Relaxed crystal structures

TmMn6Al6 (Imm2), relaxed in r2SCAN:
{"group": "Imm2", "cell": {"a": 8.717, "b": 8.977, "c": 5.119}, "sites": [["Tm", "2a", 0, 0, 0], ["Mn", "4c", 0.2364, 0, 0.4886], ["Mn", "8e", 0.249, 0.2546, 0.7588], ["Al", "4c", 0.3425, 0, 0.9711], ["Al", "4d", 0, 0.1907, 0.5098], ["Al", "4d", 0, 0.35, 0.0253]]}

ReMn6Ir6 (I4/mmm), relaxed in r2SCAN:
{"group": "I4/mmm", "cell": {"a": 2.751, "c": 47.636}, "sites": [["Re", "2a", 0, 0, 0], ["Mn", "4e", 0, 0, 0.0787], ["Mn", "4e", 0, 0, 0.1542], ["Mn", "4e", 0, 0, 0.2291], ["Ir", "4e", 0, 0, 0.4612], ["Ir", "4e", 0, 0, 0.3836], ["Ir", "4e", 0, 0, 0.3076]]}

Mn6OsIr6 (I4/mmm), relaxed in r2SCAN:
{"group": "I4/mmm", "cell": {"a": 2.739, "c": 47.8}, "sites": [["Os", "2a", 0, 0, 0], ["Mn", "4e", 0, 0, 0.0784], ["Mn", "4e", 0, 0, 0.154], ["Mn", "4e", 0, 0, 0.2291], ["Ir", "4e", 0, 0, 0.461], ["Ir", "4e", 0, 0, 0.3838], ["Ir", "4e", 0, 0, 0.3077]]}

TiMn6Ir6 (Cmmm), relaxed in r2SCAN:
{"group": "Cmmm", "cell": {"a": 3.897, "b": 48.403, "c": 3.892}, "sites": [["Ti", "4i", 0, 0.039, 0], ["Mn", "4i", 0, 0.115, 0], ["Mn", "4j", 0, 0.3847, 0.5], ["Mn", "4i", 0, 0.3437, 0], ["Mn", "4j", 0, 0.1564, 0.5], ["Mn", "4i", 0, 0.2707, 0], ["Mn", "4j", 0, 0.2293, 0.5], ["Ir", "2b", 0.5, 0, 0], ["Ir", "2d", 0, 0, 0.5], ["Ir", "4j", 0, 0.4605, 0.5], ["Ir", "4i", 0, 0.421, 0], ["Ir", "4j", 0, 0.079, 0.5], ["Ir", "4i", 0, 0.1928, 0], ["Ir", "4j", 0, 0.3072, 0.5]]}

NbMn6Ir6 (Cmmm), relaxed in r2SCAN:
{"group": "Cmmm", "cell": {"a": 3.922, "b": 48.418, "c": 3.926}, "sites": [["Nb", "4i", 0, 0.0405, 0], ["Mn", "4i", 0, 0.1165, 0], ["Mn", "4j", 0, 0.3839, 0.5], ["Mn", "4i", 0, 0.3427, 0], ["Mn", "4j", 0, 0.1573, 0.5], ["Mn", "4i", 0, 0.2706, 0], ["Mn", "4j", 0, 0.2294, 0.5], ["Ir", "2b", 0.5, 0, 0], ["Ir", "2d", 0, 0, 0.5], ["Ir", "4j", 0, 0.4601, 0.5], ["Ir", "4i", 0, 0.4202, 0], ["Ir", "4j", 0, 0.0799, 0.5], ["Ir", "4i", 0, 0.1933, 0], ["Ir", "4j", 0, 0.3067, 0.5]]}

VMn6Ir6 (Cmmm), relaxed in r2SCAN:
{"group": "Cmmm", "cell": {"a": 3.87, "b": 48.454, "c": 3.875}, "sites": [["V", "4i", 0, 0.0394, 0], ["Mn", "4i", 0, 0.1145, 0], ["Mn", "4j", 0, 0.3856, 0.5], ["Mn", "4i", 0, 0.3441, 0], ["Mn", "4j", 0, 0.1559, 0.5], ["Mn", "4i", 0, 0.2707, 0], ["Mn", "4j", 0, 0.2292, 0.5], ["Ir", "2b", 0.5, 0, 0], ["Ir", "2d", 0, 0, 0.5], ["Ir", "4j", 0, 0.4612, 0.5], ["Ir", "4i", 0, 0.4229, 0], ["Ir", "4j", 0, 0.077, 0.5], ["Ir", "4i", 0, 0.1925, 0], ["Ir", "4j", 0, 0.3075, 0.5]]}

TaMn6Ir6 (Cmmm), relaxed in r2SCAN:
{"group": "Cmmm", "cell": {"a": 3.923, "b": 48.48, "c": 3.919}, "sites": [["Ta", "4i", 0, 0.0405, 0], ["Mn", "4i", 0, 0.1165, 0], ["Mn", "4j", 0, 0.384, 0.5], ["Mn", "4i", 0, 0.3428, 0], ["Mn", "4j", 0, 0.1572, 0.5], ["Mn", "4i", 0, 0.2706, 0], ["Mn", "4j", 0, 0.2294, 0.5], ["Ir", "2b", 0.5, 0, 0], ["Ir", "2d", 0, 0, 0.5], ["Ir", "4j", 0, 0.4602, 0.5], ["Ir", "4i", 0, 0.4203, 0], ["Ir", "4j", 0, 0.0797, 0.5], ["Ir", "4i", 0, 0.1932, 0], ["Ir", "4j", 0, 0.3067, 0.5]]}

HfMn6Ir6 (Cmmm), relaxed in r2SCAN:
{"group": "Cmmm", "cell": {"a": 3.944, "b": 48.387, "c": 3.948}, "sites": [["Hf", "4i", 0, 0.0402, 0], ["Mn", "4i", 0, 0.117, 0], ["Mn", "4j", 0, 0.3829, 0.5], ["Mn", "4i", 0, 0.3422, 0], ["Mn", "4j", 0, 0.1578, 0.5], ["Mn", "4i", 0, 0.2705, 0], ["Mn", "4j", 0, 0.2295, 0.5], ["Ir", "2b", 0.5, 0, 0], ["Ir", "2d", 0, 0, 0.5], ["Ir", "4j", 0, 0.4592, 0.5], ["Ir", "4i", 0, 0.418, 0], ["Ir", "4j", 0, 0.082, 0.5], ["Ir", "4i", 0, 0.1937, 0], ["Ir", "4j", 0, 0.3064, 0.5]]}

NbMn6Ir6 (Cmcm), relaxed in r2SCAN:
{"group": "Cmcm", "cell": {"a": 3.924, "b": 48.45, "c": 3.929}, "sites": [["Nb", "4c", 0, 0.7904, 0.25], ["Mn", "4c", 0, 0.8665, 0.25], ["Mn", "4c", 0, 0.6337, 0.25], ["Mn", "4c", 0, 0.0925, 0.25], ["Mn", "4c", 0, 0.4075, 0.25], ["Mn", "4c", 0, 0.0205, 0.25], ["Mn", "4c", 0, 0.4795, 0.25], ["Ir", "4c", 0, 0.7097, 0.25], ["Ir", "4c", 0, 0.1703, 0.25], ["Ir", "4c", 0, 0.3298, 0.25], ["Ir", "4c", 0, 0.9434, 0.25], ["Ir", "4c", 0, 0.5566, 0.25], ["Ir", "4c", 0, 0.25, 0.25]]}

TaMn6Ir6 (Cmmm), relaxed in r2SCAN:
{"group": "Cmmm", "cell": {"a": 3.892, "b": 49.054, "c": 3.876}, "sites": [["Ta", "4i", 0, 0.0404, 0], ["Mn", "4i", 0, 0.1168, 0], ["Mn", "4j", 0, 0.3843, 0.5], ["Mn", "4j", 0, 0.1555, 0.5], ["Mn", "4i", 0, 0.1924, 0], ["Mn", "4j", 0, 0.3067, 0.5], ["Mn", "4j", 0, 0.2317, 0.5], ["Ir", "2b", 0.5, 0, 0], ["Ir", "2d", 0, 0, 0.5], ["Ir", "4j", 0, 0.4604, 0.5], ["Ir", "4i", 0, 0.4208, 0], ["Ir", "4j", 0, 0.0793, 0.5], ["Ir", "4i", 0, 0.3446, 0], ["Ir", "4i", 0, 0.2703, 0]]}

TaMn6Ir6 (I4/mmm), relaxed in r2SCAN:
{"group": "I4/mmm", "cell": {"a": 2.792, "c": 47.078}, "sites": [["Ta", "2a", 0, 0, 0], ["Mn", "4e", 0, 0, 0.0795], ["Mn", "4e", 0, 0, 0.1545], ["Mn", "4e", 0, 0, 0.229], ["Ir", "4e", 0, 0, 0.4588], ["Ir", "4e", 0, 0, 0.3831], ["Ir", "4e", 0, 0, 0.3075]]}
